Relaxed structures: BaHfV2O8

In BaHfV2O8, one V atom in 6 was replaced by Nb, Mo or W. All runs used one cell of 36 atoms, in which the atoms and the lattice relaxed.

Nb substituting for V in BaHfV2O8 (P-3m1), 1 in 6, relaxed in r2SCAN:
{"group": "R3", "cell": {"a": 9.81, "c": 21.841}, "sites": [["Ba", "9b", 0.0255, 0.6836, 0.9999], ["Hf", "9b", 0.0017, 0.6628, 0.4991], ["Nb", "3a", 0, 0, 0.5869], ["O", "3a", 0, 0, 0.3236], ["O", "3a", 0, 0, 0.6675], ["O", "3a", 0, 0, 0.9916], ["O", "9b", 0.0005, 0.4991, 0.7771], ["O", "9b", 0.0005, 0.5022, 0.108], ["O", "9b", 0.0121, 0.8395, 0.8916], ["O", "9b", 0.0179, 0.3442, 0.0081], ["O", "9b", 0.1508, 0.6667, 0.2285], ["O", "9b", 0.1637, 0.8298, 0.7697], ["O", "9b", 0.1729, 0.1596, 0.2237], ["V", "3a", 0, 0, 0.2479], ["V", "3a", 0, 0, 0.9163], ["V", "9b", 0.0006, 0.3346, 0.083]]}

Nb substituting for V in BaHfV2O8 (P-3m1), 1 in 6, relaxed in PBEsol:
{"group": "R3", "cell": {"a": 9.794, "c": 21.621}, "sites": [["Ba", "9b", 0.0299, 0.686, 0.9998], ["Hf", "9b", 0.0025, 0.6633, 0.4991], ["Nb", "3a", 0, 0, 0.5878], ["O", "3a", 0, 0, 0.3248], ["O", "3a", 0, 0, 0.6691], ["O", "3a", 0, 0, 0.9934], ["O", "9b", 0.0004, 0.5025, 0.1072], ["O", "9b", 0.0004, 0.4989, 0.7772], ["O", "9b", 0.0005, 0.8173, 0.5626], ["O", "9b", 0.0129, 0.8396, 0.8923], ["O", "9b", 0.0216, 0.3448, 0.0067], ["O", "9b", 0.163, 0.8288, 0.7686], ["O", "9b", 0.1733, 0.1598, 0.224], ["V", "3a", 0, 0, 0.2483], ["V", "3a", 0, 0, 0.9174], ["V", "9b", 0.0003, 0.3328, 0.4156]]}

Mo substituting for V in BaHfV2O8 (P-3m1), 1 in 6, spin-polarized, relaxed in r2SCAN:
{"group": "R3", "cell": {"a": 9.796, "c": 21.884}, "sites": [["Ba", "9b", 0.0332, 0.6885, 0.0004], ["Hf", "9b", 0.0017, 0.6595, 0.4981], ["Mo", "3a", 0, 0, 0.5863], ["O", "3a", 0, 0, 0.324], ["O", "3a", 0, 0, 0.6651], ["O", "3a", 0, 0, 0.9923], ["O", "9b", 0.0004, 0.8261, 0.5604], ["O", "9b", 0.0007, 0.5041, 0.4366], ["O", "9b", 0.0013, 0.5034, 0.1084], ["O", "9b", 0.0056, 0.8347, 0.8924], ["O", "9b", 0.02, 0.347, 0.0078], ["O", "9b", 0.1658, 0.3336, 0.111], ["O", "9b", 0.1689, 0.6737, 0.8909], ["V", "3a", 0, 0, 0.2482], ["V", "3a", 0, 0, 0.9171], ["V", "9b", 0.0012, 0.332, 0.4163]]}

Mo substituting for V in BaHfV2O8 (P-3m1), 1 in 6, spin-polarized, relaxed in PBEsol:
{"group": "R3", "cell": {"a": 9.783, "c": 21.68}, "sites": [["Ba", "9b", 0.0385, 0.691, 0.0004], ["Hf", "9b", 0.0026, 0.6595, 0.498], ["Mo", "3a", 0, 0, 0.5869], ["O", "3a", 0, 0, 0.3251], ["O", "3a", 0, 0, 0.6663], ["O", "3a", 0, 0, 0.9941], ["O", "9b", 0.0005, 0.826, 0.5608], ["O", "9b", 0.0008, 0.5046, 0.4356], ["O", "9b", 0.0014, 0.5036, 0.1078], ["O", "9b", 0.0058, 0.8344, 0.8933], ["O", "9b", 0.0246, 0.3486, 0.0066], ["O", "9b", 0.1657, 0.3335, 0.1111], ["O", "9b", 0.1688, 0.6739, 0.8911], ["V", "3a", 0, 0, 0.2485], ["V", "3a", 0, 0, 0.9182], ["V", "9b", 0.0008, 0.3317, 0.4156]]}

W substituting for V in BaHfV2O8 (P-3m1), 1 in 6, spin-polarized, relaxed in r2SCAN:
{"group": "R3", "cell": {"a": 9.811, "c": 21.895}, "sites": [["Ba", "9b", 0.0366, 0.6909, 0.0003], ["Hf", "9b", 0.0014, 0.6568, 0.4975], ["O", "3a", 0, 0, 0.3239], ["O", "3a", 0, 0, 0.6653], ["O", "3a", 0, 0, 0.992], ["O", "9b", 0.0001, 0.8263, 0.5611], ["O", "9b", 0.0004, 0.5034, 0.4364], ["O", "9b", 0.0019, 0.5041, 0.1089], ["O", "9b", 0.005, 0.8343, 0.8922], ["O", "9b", 0.0216, 0.3487, 0.0078], ["O", "9b", 0.1663, 0.3343, 0.1113], ["O", "9b", 0.1685, 0.6731, 0.8907], ["V", "3a", 0, 0, 0.2481], ["V", "3a", 0, 0, 0.9168], ["V", "9b", 0.0016, 0.331, 0.4163], ["W", "3a", 0, 0, 0.5861]]}

W substituting for V in BaHfV2O8 (P-3m1), 1 in 6, spin-polarized, relaxed in PBEsol:
{"group": "R3", "cell": {"a": 9.796, "c": 21.687}, "sites": [["Ba", "9b", 0.041, 0.6921, 0.0003], ["Hf", "9b", 0.0025, 0.6574, 0.4976], ["O", "3a", 0, 0, 0.3249], ["O", "3a", 0, 0, 0.6668], ["O", "3a", 0, 0, 0.9939], ["O", "9b", 0.0001, 0.8256, 0.5614], ["O", "9b", 0.0007, 0.504, 0.4354], ["O", "9b", 0.002, 0.5041, 0.1082], ["O", "9b", 0.0057, 0.8343, 0.893], ["O", "9b", 0.0259, 0.3506, 0.0067], ["O", "9b", 0.1662, 0.334, 0.1113], ["O", "9b", 0.1687, 0.6736, 0.8908], ["V", "3a", 0, 0, 0.2482], ["V", "3a", 0, 0, 0.918], ["V", "9b", 0.001, 0.3308, 0.4157], ["W", "3a", 0, 0, 0.5867]]}
